Relaxed crystal structures

La3SnSb (Cmmm), relaxed in r2SCAN+rVV10:
{"group": "Cmmm", "cell": {"a": 12.112, "b": 12.326, "c": 4.442}, "sites": [["La", "4e", 0.25, 0.25, 0], ["La", "4h", 0.1552, 0, 0.5], ["La", "4j", 0, 0.3465, 0.5], ["Sn", "4g", 0.3534, 0, 0], ["Sb", "4i", 0, 0.1493, 0]]}

La3Sn (Pm-3m), relaxed in r2SCAN+rVV10:
{"group": "Pm-3m", "cell": {"a": 5.011}, "sites": [["La", "3c", 0, 0.5, 0.5], ["Sn", "1a", 0, 0, 0]]}

La3Sb (Pm-3m), relaxed in r2SCAN+rVV10:
{"group": "Pm-3m", "cell": {"a": 4.972}, "sites": [["La", "3c", 0, 0.5, 0.5], ["Sb", "1a", 0, 0, 0]]}

La6SnSb (Fm-3m), relaxed in r2SCAN+rVV10:
{"group": "Fm-3m", "cell": {"a": 9.983}, "sites": [["La", "24d", 0, 0.25, 0.25], ["Sn", "4a", 0, 0, 0], ["Sb", "4b", 0.5, 0.5, 0.5]]}

LaSn (Cmcm), relaxed in r2SCAN+rVV10:
{"group": "Cmcm", "cell": {"a": 4.82, "b": 11.947, "c": 4.423}, "sites": [["La", "4c", 0, 0.1363, 0.25], ["Sn", "4c", 0, 0.4137, 0.25]]}

La2Sn (I4/mcm), relaxed in r2SCAN+rVV10:
{"group": "I4/mcm", "cell": {"a": 7.883, "c": 6.654}, "sites": [["La", "8h", 0.1628, 0.6628, 0], ["Sn", "4a", 0, 0, 0.25]]}

La3Sn (Pm-3n), relaxed in r2SCAN+rVV10:
{"group": "Pm-3n", "cell": {"a": 6.412}, "sites": [["La", "6c", 0.25, 0, 0.5], ["Sn", "2a", 0, 0, 0]]}

La3Sb (Pm-3n), relaxed in r2SCAN+rVV10:
{"group": "Pm-3n", "cell": {"a": 6.369}, "sites": [["La", "6c", 0.25, 0, 0.5], ["Sb", "2a", 0, 0, 0]]}

LaSn (P4/mmm), relaxed in PBE:
{"group": "P4/mmm", "cell": {"a": 4.237, "c": 3.417}, "sites": [["La", "1a", 0, 0, 0], ["Sn", "1d", 0.5, 0.5, 0.5]]}

La3Sn (P63/mmc), relaxed in r2SCAN+rVV10:
{"group": "P6_3/mmc", "cell": {"a": 7.22, "c": 5.597}, "sites": [["La", "6h", 0.8201, 0.6402, 0.25], ["Sn", "2c", "1/3", "2/3", 0.25]]}

La6SnSb (Fm-3m), relaxed in PBE:
{"group": "Fm-3m", "cell": {"a": 10.056}, "sites": [["La", "24d", 0, 0.25, 0.25], ["Sn", "4a", 0, 0, 0], ["Sb", "4b", 0.5, 0.5, 0.5]]}

LaSn2 (Cmmm), relaxed in PBE:
{"group": "Cmmm", "cell": {"a": 16.216, "b": 4.58, "c": 4.747}, "sites": [["La", "4g", 0.3545, 0, 0], ["Sn", "4h", 0.1842, 0, 0.5], ["Sn", "2c", 0.5, 0, 0.5], ["Sn", "2a", 0, 0, 0]]}
